Relaxed point defects in Ag2InGaSe4 (I-4)

Each is one defect in a periodic cell, named by the atoms that it adds and removes. Nearby atoms may have rearranged, and its site needn't be the most stable one. Unless it was free, the lattice is the bulk crystal's, which may come from another functional.

In in place of one Se atom (Ag12Ga6In7Se23, charge +1), relaxed in r2SCAN:
48
Lattice="3.0392 -9.1177 -5.7269 3.0392 9.1177 -5.7269 9.1177 -3.0392 5.7269" pbc="T T T"
Ag 6.359 -2.941 -8.373
Se 4.468 -1.442 -7.254
Se 4.468 4.706 -7.268
Se 7.816 -4.794 -7.171
Se 10.573 -1.409 -7.245
Se 7.715 1.429 -7.24
In 6.016 0.058 -5.825
In 6.078 -6.081 -5.732
Ag 15.129 -3.063 -5.701
Ag 9.088 -2.968 -5.699
In 12.139 0.012 -5.717
In 6.05 6.072 -5.718
Se 4.431 1.625 -4.501
Se 10.818 -4.431 -4.306
Se 7.543 -7.619 -4.188
Se 4.692 -4.449 -4.247
Se 13.573 -1.553 -4.207
Se 7.414 -1.523 -4.233
Se 10.705 1.674 -4.241
Se 7.404 4.464 -4.174
Se 4.71 7.739 -4.236
Ag 9.351 -0.24 -3.128
Ga 5.887 2.863 -3.071
Ga 6.12 -9.092 -2.854
Ag 3.068 -6.047 -2.873
Ag 9.231 -5.966 -2.894
Ga 12.195 -3.052 -2.905
Ga 6.082 -3.042 -2.863
Ag 3.018 0.047 -2.919
Ga 12.126 3.098 -2.832
Se 4.605 -1.623 -1.558
Se 10.701 -7.712 -1.497
Se 7.509 -4.44 -1.52
Se 10.764 -1.665 -1.484
In 7.482 1.379 -1.547
Se 10.664 4.423 -1.463
Se 1.431 1.584 -1.441
Ag 11.941 0.246 -0.081
Ag 12.134 -6.087 -0.008
Ag 5.999 -5.979 0.004
In 9.131 -3.071 -0.026
In 9.225 2.842 0.143
Ag 5.868 -0.293 0.248
Se 10.507 -4.651 1.499
Se 7.818 -1.387 1.49
Se 10.71 1.512 1.811
Ag 6.134 -3.03 2.807
Ga 9.197 0.034 2.954

In in place of one Se atom (Ag12Ga6In7Se23, charge +3), relaxed in r2SCAN:
48
Lattice="3.0392 -9.1177 -5.7269 3.0392 9.1177 -5.7269 9.1177 -3.0392 5.7269" pbc="T T T"
Ag 6.153 -3.035 -8.571
Se 10.513 -1.329 -7.261
Se 7.646 1.513 -7.288
Se 4.528 -1.381 -7.221
Se 4.435 4.698 -7.191
Se 7.755 -4.593 -7.07
In 6.023 -6.099 -5.752
Ag 3.117 -3.053 -5.787
In 6.148 0.052 -5.805
Ag 9.331 -2.921 -5.587
Ag 3.365 2.938 -5.583
Se 10.714 1.615 -4.275
Se 7.439 4.519 -4.342
Se 4.644 7.746 -4.259
Se 7.485 -7.629 -4.226
Se 4.677 -4.472 -4.24
Se 7.471 -1.574 -4.211
Se 13.568 -1.573 -4.239
Se 10.847 -4.45 -4.114
Se 4.774 1.432 -3.968
Ga 5.613 3.516 -3.252
Ag 9.542 -0.392 -3.16
Ga 6.03 -9.038 -2.877
Ag 2.96 -5.984 -2.911
Ag 9.092 -6.029 -2.86
Ga 6.077 -3.086 -2.882
Ga 12.127 3.001 -2.868
Ga 12.219 -2.945 -2.778
Ag 2.728 -0.002 -2.808
In 7.277 0.632 -1.752
Se 4.602 -1.586 -1.654
Se 10.545 4.457 -1.726
Se 10.702 -7.64 -1.521
Se 7.526 -4.407 -1.502
Se 1.3 1.634 -1.412
Se 10.848 -1.608 -1.316
Ag 6.099 -6.071 -0.075
In 2.997 -2.914 -0.083
In 9.136 -9.095 -0.04
In 9.172 -3.104 0.021
Ag 11.929 5.91 -0.029
Ag 5.722 -0.436 0.37
In 9.801 3.483 0.501
Se 10.529 -4.756 1.471
Se 7.821 -1.408 1.476
Se 10.675 1.325 1.531
Ag 5.923 -2.819 2.641
Ga 9.109 0.075 2.933

In in place of one Se atom (Ag12Ga6In7Se23, charge -1), relaxed in r2SCAN:
48
Lattice="3.0392 -9.1177 -5.7269 3.0392 9.1177 -5.7269 9.1177 -3.0392 5.7269" pbc="T T T"
Ag 6.242 -3.059 -8.485
Se 4.495 -1.412 -7.259
Se 4.41 4.718 -7.255
Se 7.806 -4.712 -7.191
Se 10.539 -1.363 -7.182
Se 7.697 1.452 -7.205
In 5.926 0.147 -5.774
Ag 3.035 -9.013 -5.664
In 6.159 -6.018 -5.723
Ag 3.073 -3.015 -5.715
Ag 9.096 -2.996 -5.653
In 12.097 0.064 -5.655
In 5.995 6.133 -5.745
Se 4.518 1.792 -4.406
Se 7.342 -1.549 -4.326
Se 7.546 -7.659 -4.19
Se 4.693 -4.466 -4.206
Se 10.771 -4.412 -4.23
Se 13.516 -1.537 -4.169
Se 10.643 1.684 -4.171
Se 7.407 4.585 -4.25
Se 4.665 7.761 -4.186
Ag 9.358 -0.403 -3.139
Ag 3.015 0.144 -3.024
Ag 9.181 -5.993 -2.854
Ga 6.216 2.875 -2.872
Ga 6.096 -9.071 -2.835
Ag 3.029 -6.032 -2.835
Ga 12.144 -3.054 -2.847
Ga 6.035 -2.974 -2.85
Ag 9.053 5.99 -2.754
Se 4.52 -1.58 -1.573
In 7.45 0.935 -1.557
Se 7.506 -4.357 -1.515
Se 10.688 -7.693 -1.425
Se 10.803 -1.638 -1.388
Se 1.486 1.671 -1.431
Se 10.757 4.499 -1.388
In 8.933 2.914 -0.16
Ag 6.018 -5.936 0.006
In 9.092 -2.981 0.034
Ag 11.92 0.323 0.057
Ag 5.927 -0.389 0.296
Se 10.501 -4.637 1.479
Se 7.781 -1.507 1.73
Se 10.46 1.629 1.714
Ga 9.064 -5.97 2.911
Ga 9.179 0.069 2.967

In in place of one Se atom (Ag12Ga6In7Se23, charge -3), loosely relaxed in r2SCAN:
48
Lattice="3.0392 -9.1177 -5.7269 3.0392 9.1177 -5.7269 9.1177 -3.0392 5.7269" pbc="T T T"
Ag 5.943 -2.824 -8.479
Ga 9.031 0.03 -8.449
Se 7.602 -4.442 -7.255
Se 4.414 4.728 -7.258
Se 4.346 -1.269 -7.162
Se 7.583 1.454 -7.145
Se 10.429 -1.388 -7.036
Ag 3.115 -3.188 -5.793
In 6.256 -6.037 -5.727
Ag 15.167 -3.006 -5.691
In 5.975 0.041 -5.623
Ag 9 -3.132 -5.39
Se 11.026 -4.635 -4.555
Se 4.53 1.799 -4.377
Se 7.427 4.558 -4.279
Se 7.449 -7.821 -4.155
Se 4.788 -4.467 -4.207
Se 13.567 -1.508 -4.227
Se 10.781 1.655 -4.205
Se 4.636 7.717 -4.177
Se 7.528 -1.374 -4.021
Ag 9.224 -5.998 -3.249
Ga 12.041 -3.054 -3.019
Ag 3.043 -5.989 -2.86
Ag 3.105 0.126 -2.915
Ga 6.167 -3.004 -2.835
Ga 6.059 3.061 -2.844
Ag 8.902 6.11 -2.737
Ag 8.895 0.529 -2.456
Se 10.549 -1.616 -1.691
Se 10.723 -7.707 -1.624
Se 7.592 -4.511 -1.554
Se 4.625 -1.623 -1.529
Se 10.79 4.493 -1.535
Se 1.518 1.649 -1.398
In 6.811 1.613 -0.865
In 9.362 2.505 -0.472
Ag 11.908 0.015 -0.199
In 9.199 -3.07 -0.054
In 9.141 -9.042 -0.026
Ag 6.085 -6.036 0.029
In 2.972 -2.98 -0.027
Ag 6.057 -0.592 0.4
Se 10.682 -4.649 1.432
Se 10.642 1.448 1.615
Se 7.899 -1.699 1.773
Ga 9.172 -5.948 2.79
Ga 9.247 -0.001 2.9

In in place of one Se atom (Ag12Ga6In7Se23, charge -2, atomic moments summing to 0.6 μB), relaxed in r2SCAN:
48
Lattice="3.0392 -9.1177 -5.7269 3.0392 9.1177 -5.7269 9.1177 -3.0392 5.7269" pbc="T T T"
Ag 6.042 0.097 -11.369
Ag 6.222 -3.138 -8.539
Ga 9.084 0.032 -8.513
Ag 6.027 3.146 -8.504
Se 4.502 -1.48 -7.288
Se 7.786 -4.728 -7.159
Se 7.598 1.414 -7.194
Se 4.303 4.716 -7.23
Se 10.462 -1.382 -7.102
In 6.131 -6.03 -5.702
In 5.917 0.022 -5.726
Ag 8.908 3.179 -5.736
In 5.952 6.074 -5.721
Ag 8.995 -3.03 -5.504
Se 10.882 -4.55 -4.424
Se 4.575 1.786 -4.426
Se 10.814 1.855 -4.367
Se 4.646 -4.454 -4.212
Se 13.516 -1.518 -4.158
Se 7.389 4.596 -4.181
Se 4.641 7.744 -4.177
Se 7.478 -7.649 -4.116
Se 7.393 -1.449 -4.134
Ga 12.159 -3.168 -2.955
Ag 3.113 0.203 -2.951
Ag 9.187 -5.89 -2.945
Ga 6.012 -2.971 -2.864
Ga 6.262 2.833 -2.784
Ag 9.028 6.055 -2.712
Ag 10.056 0.717 -2.157
Se 10.611 -1.815 -1.67
In 7.374 0.656 -1.736
Se 10.701 -7.691 -1.528
Se 7.443 -4.412 -1.519
Se 4.483 -1.633 -1.513
Se 1.468 1.658 -1.421
Se 10.776 4.522 -1.439
In 9 2.698 -0.385
Ag 11.83 -0.049 -0.096
In 9.104 -9.062 0.007
Ag 12.117 -6.064 -0.017
In 9.03 -2.992 0.017
Ag 5.881 -0.252 0.288
Se 10.595 -4.51 1.471
Se 10.537 1.496 1.59
Se 7.74 -1.492 1.704
Ga 9.145 -5.868 2.836
Ga 9.204 0.053 2.917

In in place of one Ag atom (Ag11Ga6In7Se24, charge +2), relaxed in r2SCAN:
48
Lattice="3.0392 -9.1177 -5.7269 3.0392 9.1177 -5.7269 9.1177 -3.0392 5.7269" pbc="T T T"
Ag 6.055 -3.073 -8.603
Se 7.652 -4.69 -7.24
Se 4.51 -1.419 -7.235
Se 10.496 -1.404 -7.243
Se 7.651 1.438 -7.207
Se 4.451 4.649 -7.225
Ag 3.07 -3.031 -5.742
Ag 9.068 -3.048 -5.744
In 6.074 -0.001 -5.694
Ag 3.042 2.993 -5.725
Ag 9.118 3.048 -5.711
In 6.123 -6.041 -5.638
Se 13.547 -1.601 -4.253
Se 7.517 -7.713 -4.239
Se 4.665 -4.456 -4.213
Se 10.73 -4.457 -4.245
Se 7.485 -1.61 -4.222
Se 4.669 1.608 -4.207
Se 10.76 1.615 -4.201
Se 7.472 4.483 -4.2
Se 4.672 7.686 -4.237
Ag 3.044 -6.053 -2.871
Ag 9.1 -6.059 -2.88
Ga 6.097 -3.037 -2.855
Ag 3.071 -0.024 -2.883
Ag 9.115 -0.023 -2.888
Ga 6.08 -9.018 -2.821
Ga 12.138 -3.122 -2.823
Ga 6.07 3.034 -2.848
Se 10.731 -7.687 -1.515
Se 7.506 -4.456 -1.5
Se 4.666 -1.624 -1.499
Se 10.753 -1.637 -1.539
Se 1.436 1.627 -1.49
Se 7.552 1.645 -1.527
Se 10.719 4.435 -1.497
In 9.059 -9.048 -0.086
In 3.092 -3.095 -0.076
In 9.133 -3.047 -0.048
Ag 6.138 0.002 -0.039
In 12.151 6.076 -0.004
In 9.072 2.985 0.084
Se 10.559 -4.622 1.474
Se 7.707 -1.474 1.479
Se 10.531 1.376 1.516
Ga 9.21 -6.084 2.808
Ag 6.04 -3.006 2.84
Ga 9.034 -0.001 2.825

One Ag vacancy (Ag23Ga12In12Se48, charge -1), relaxed in r2SCAN:
95
Lattice="-9.1177 -9.1177 -5.7269 9.1177 -9.1177 -5.7269 6.0785 -6.0785 11.4537" pbc="T T T"
Ag -0.082 -18.149 -11.348
Se 1.495 -16.781 -7.387
Se -1.494 -13.615 -7.393
Se 4.458 -13.552 -7.211
In 0.039 -18.204 -5.793
Ag 2.958 -15.28 -5.82
Ag -2.952 -15.112 -5.821
In -0.028 -12.201 -5.801
In 6.065 -12.155 -5.721
In -6.074 -12.149 -5.721
Ag -3.036 -9.125 -5.727
Se -1.403 -16.633 -4.26
Se 1.404 -13.769 -4.255
Se 4.657 -16.618 -4.249
Se 7.471 -13.772 -4.219
Se -1.384 -10.573 -4.25
Se -7.476 -10.543 -4.234
Se 4.678 -10.544 -4.216
Se -4.671 -7.698 -4.226
Se 1.403 -7.678 -4.216
Se 7.536 -7.571 -4.054
Ag 3.053 -18.24 -2.856
Ga -0.001 -15.202 -2.9
Ga 6.064 -15.208 -2.862
Ag -3.034 -12.164 -2.885
Ag 3.027 -12.171 -2.889
Ag 9.11 -12.145 -2.877
Ga -0.002 -9.132 -2.874
Ga 6.109 -9.099 -2.888
Ag -3.056 -6.071 -2.852
Ag 3.057 -6.081 -2.853
Ga -6.1 -9.095 -2.829
Se 4.642 -19.868 -1.475
Se 1.425 -16.595 -1.515
Se 7.478 -16.615 -1.473
Se -1.427 -13.8 -1.514
Se 4.633 -13.795 -1.504
Se -4.645 -10.532 -1.507
Se 1.434 -10.528 -1.504
Se 7.497 -10.531 -1.489
Se -1.435 -7.73 -1.502
Se 4.659 -7.721 -1.484
Se 1.435 -4.437 -1.499
Ag 0 -18.225 0.005
In -3.034 -15.186 0.003
In 3.034 -15.207 0.001
In 9.116 -15.204 -0.009
Ag -0.005 -12.16 0
Ag 6.067 -12.164 0.01
Ag 12.149 -12.162 0.006
In -3.05 -9.129 0.006
In 3.042 -9.118 -0.007
Ag -0.002 -6.079 0.002
In 3.08 -21.306 0.076
Ag 6.15 -18.325 0.103
Se 1.63 -19.655 1.498
Se 4.429 -16.814 1.491
Se 10.516 -16.802 1.504
Se -4.439 -13.591 1.515
Se 1.635 -13.589 1.503
Se 7.729 -13.589 1.506
Se -1.642 -10.729 1.517
Se 4.424 -10.73 1.513
Se 10.517 -10.703 1.492
Se 1.638 -7.517 1.507
Se 4.46 -4.667 1.471
Se 7.654 -19.778 1.671
Ga 9.086 -18.255 2.836
Ag 6.071 -15.208 2.848
Ag 6.095 -9.116 2.836
Ga 3.056 -18.264 2.898
Ag -0.008 -15.175 2.882
Ag 12.154 -15.203 2.882
Ga -3.041 -12.159 2.901
Ga 3.022 -12.156 2.882
Ga 9.138 -12.149 2.866
Ag -0.007 -9.108 2.881
Ga 3.055 -6.079 2.854
Se 1.604 -16.834 4.22
Se 7.695 -16.822 4.23
Se 4.479 -13.556 4.227
Se 10.571 -13.539 4.246
Se 7.686 -10.75 4.223
Se 4.489 -7.481 4.219
Se 1.605 -4.68 4.21
Se -1.608 -13.56 4.263
Se 1.584 -10.761 4.252
Ag 9.126 -15.189 5.728
In 6.08 -12.147 5.735
Ag 3.042 -9.11 5.723
In -0.042 -12.121 5.806
Se 4.676 -10.538 7.243
Se 7.48 -7.674 7.24
Ga 6.073 -9.097 8.612
Se 4.658 -7.696 9.995
